Relaxed structures: Fm-3m ScB12(100) on Fm-3m SrO(100)

1 cell of ScB12(100) on 2 of SrO(100), with [01-1] along [001]; the film is strained by −1.6% and −1.6% in the plane and +1.3% along its normal. The learned potential PET-MAD placed the film on the substrate, for up to three pairs of terminations. DFT then relaxed up to 6 Å on each side of the interface, with the rest of the substrate held and the rest of the film rigid, and the same atoms of each slab alone.

The interface (36 B, 14 O, 3 Sc and 14 Sr atoms), relaxed in r2SCAN+rVV10:
67
Lattice="3.6408 3.6408 0 -3.6408 3.6408 0 0 0 40.32" pbc="T T F"
Sr 0 0 6.575
Sr 0 3.641 6.575
O -1.822 5.457 6.646
O 1.819 5.457 6.646
O -0.001 0.001 9.126
Sr -1.82 1.822 9.125
Sr 1.821 1.822 9.125
O -0.001 3.642 9.126
Sr 0 0 11.706
O -1.82 1.82 11.706
O 1.82 1.82 11.706
Sr 0 3.641 11.706
O 0 0 14.281
Sr -1.82 1.82 14.281
Sr 1.82 1.82 14.281
O 0 3.641 14.281
Sr 0 0 16.855
O -1.82 1.82 16.855
O 1.82 1.82 16.855
Sr 0 3.641 16.855
Sr -1.821 1.852 19.409
O 0.022 3.64 19.414
O 3.618 3.639 19.414
Sr -1.821 5.427 19.409
O -1.822 1.955 21.979
Sr 0.167 3.637 22.001
Sr 3.471 3.638 22.001
O -1.822 5.319 21.951
B -1.822 2.146 23.47
B -1.823 5.132 23.452
B -2.586 3.656 24.173
B -1.059 3.654 24.173
B 1.819 2.715 24.653
B 1.818 4.563 24.668
B 0.39 3.631 24.992
B 3.247 3.632 24.995
B -0.644 1.265 26.16
B 0.645 2.362 26.159
B 0.639 4.904 26.16
B -0.65 6 26.158
Sc -1.822 3.637 26.463
B 1.818 2.36 27.437
B 0.604 3.634 27.444
B 3.034 3.633 27.441
B 1.819 4.898 27.439
B -1.821 2.384 28.668
B -3.056 3.623 28.667
B -0.586 3.627 28.672
B -1.824 4.867 28.674
B -0.534 2.413 29.914
Sc 1.817 3.615 29.902
B -0.637 4.858 29.949
B 0.529 6.063 29.916
B 0.63 1.206 29.951
B -1.821 2.312 31.073
B -3.043 3.589 31.223
B -0.596 3.591 31.209
B -1.819 4.841 31.259
B 1.82 4.755 32.257
B 0.539 3.597 32.505
B 3.11 3.606 32.524
B 1.82 2.243 32.61
Sc -1.81 3.549 33.361
B 0.35 2.26 33.515
B -0.337 5.879 33.487
B -0.943 1.233 33.755
B 0.942 4.854 33.757

The strained slab of Fm-3m ScB12(100) alone (36 B and 3 Sc atoms), relaxed in r2SCAN+rVV10:
39
Lattice="3.6408 3.6408 0 -3.6408 3.6408 0 0 0 23.04" pbc="T T F"
B -1.824 2.718 6.388
B -3.208 3.446 6.624
B -0.441 3.446 6.623
B -1.825 4.332 6.789
B 0.909 3.544 7.459
B 2.724 3.544 7.46
B 1.817 4.985 7.473
B 1.816 2.091 7.769
B -0.73 1.235 8.843
B 0.723 4.874 8.843
B 0.488 2.424 8.883
B -0.496 6.062 8.882
Sc -1.824 3.605 9.147
B 1.817 2.381 10.114
B 0.536 3.621 10.115
B 3.098 3.62 10.112
B 1.817 4.782 10.234
B -1.822 2.387 11.362
B -3.058 3.626 11.361
B -0.588 3.63 11.366
B -1.825 4.87 11.368
B 0.629 1.209 12.645
B -0.535 2.416 12.608
Sc 1.816 3.617 12.596
B -0.638 4.861 12.643
B 0.527 6.066 12.609
B -1.823 2.314 13.766
B -3.045 3.592 13.917
B -0.597 3.594 13.903
B -1.821 4.844 13.953
B 1.819 4.758 14.951
B 0.538 3.599 15.199
B 3.108 3.609 15.217
B 1.818 2.245 15.304
Sc -1.811 3.552 16.055
B 0.349 2.263 16.208
B -0.339 5.882 16.18
B -0.945 1.235 16.448
B 0.94 4.857 16.451

The interface (36 B, 14 O, 3 Sc and 14 Sr atoms), relaxed in r2SCAN+rVV10:
67
Lattice="3.6408 3.6408 0 -3.6408 3.6408 0 0 0 43.2" pbc="T T F"
Sr 0 0 7.61
Sr 0 3.641 7.61
O -1.822 5.457 7.681
O 1.819 5.457 7.681
O -0.001 0.001 10.162
Sr -1.82 1.822 10.161
Sr 1.821 1.822 10.161
O -0.001 3.642 10.162
Sr 0 0 12.742
O -1.82 1.82 12.742
O 1.82 1.82 12.742
Sr 0 3.641 12.742
O 0 0 15.316
Sr -1.82 1.82 15.316
Sr 1.82 1.82 15.316
O 0 3.641 15.316
Sr 0 0 17.891
O -1.82 1.82 17.891
O 1.82 1.82 17.891
Sr 0 3.641 17.891
Sr -1.82 1.822 20.449
Sr 1.82 1.829 20.436
O -3.631 3.645 20.477
O -0.008 3.644 20.477
O 1.82 5.414 22.776
Sr 0.003 0.011 23.133
Sr -0.002 3.651 23.133
O 1.822 1.872 23.633
Sc 1.823 1.847 25.78
B -2.696 3.063 25.866
B -0.938 3.062 25.866
B -0.375 0.468 26.059
B 0.381 4.109 26.06
B -0.389 1.808 26.997
B 0.395 5.449 26.997
B 1.823 4.28 27.085
B -1.817 2.731 27.357
B 0.822 1.787 28.238
B -0.815 5.428 28.238
B 1.824 3.179 28.369
B -1.817 4.008 28.485
B 0.545 0.615 29.625
B 0.6 3.027 29.603
B -0.538 4.254 29.624
B -0.594 6.67 29.602
Sc 1.824 5.449 29.814
B 0.583 1.816 30.885
B 1.823 3.051 30.882
B -1.815 4.223 30.888
B -0.574 5.459 30.882
B -0.549 1.816 32.109
B -1.815 3.024 32.086
B 1.825 4.255 32.072
B 0.561 5.458 32.104
Sc -1.816 5.456 33.147
B -0.58 0.611 33.369
B -0.565 3.017 33.369
B 0.586 4.255 33.37
B 0.572 6.653 33.369
B -1.818 3.262 34.575
B 1.824 4.012 34.593
B -0.912 1.819 34.784
B 0.923 5.458 34.785
B 1.828 2.637 35.581
B -1.819 4.639 35.575
B -0.416 5.453 35.65
B 0.427 1.82 35.653

The strained slab of Fm-3m ScB12(100) alone (36 B and 3 Sc atoms), relaxed in r2SCAN+rVV10:
39
Lattice="3.6408 3.6408 0 -3.6408 3.6408 0 0 0 23.04" pbc="T T F"
B -2.696 3.086 6.593
B -0.936 3.086 6.593
B -0.357 0.482 6.844
B 0.367 4.124 6.844
Sc -1.816 5.436 6.941
B -0.491 1.831 7.811
B 1.825 4.142 7.753
B 0.501 5.471 7.812
B -1.816 2.922 8.099
B 0.652 1.829 9.11
B 1.825 3.119 9.108
B -0.641 5.47 9.111
B -1.816 4.149 9.248
B 0.552 0.645 10.426
B 0.625 3.088 10.392
B 3.025 3.091 10.391
B -0.543 4.284 10.425
Sc -1.815 1.861 10.522
B 0.584 1.863 11.683
B 1.824 3.098 11.68
B -1.813 4.27 11.686
B -0.573 5.506 11.68
B -0.548 1.863 12.907
B -1.814 3.071 12.884
B 1.826 4.301 12.871
B 0.562 5.505 12.903
Sc 1.825 1.862 13.946
B -0.579 0.658 14.167
B -0.563 3.064 14.168
B 0.587 4.302 14.168
B 0.573 6.7 14.168
B -1.817 3.308 15.373
B 1.825 4.059 15.391
B -0.911 1.865 15.583
B 0.924 5.505 15.583
B 1.829 2.684 16.379
B -1.817 4.686 16.373
B -0.415 5.5 16.448
B 0.428 1.867 16.452
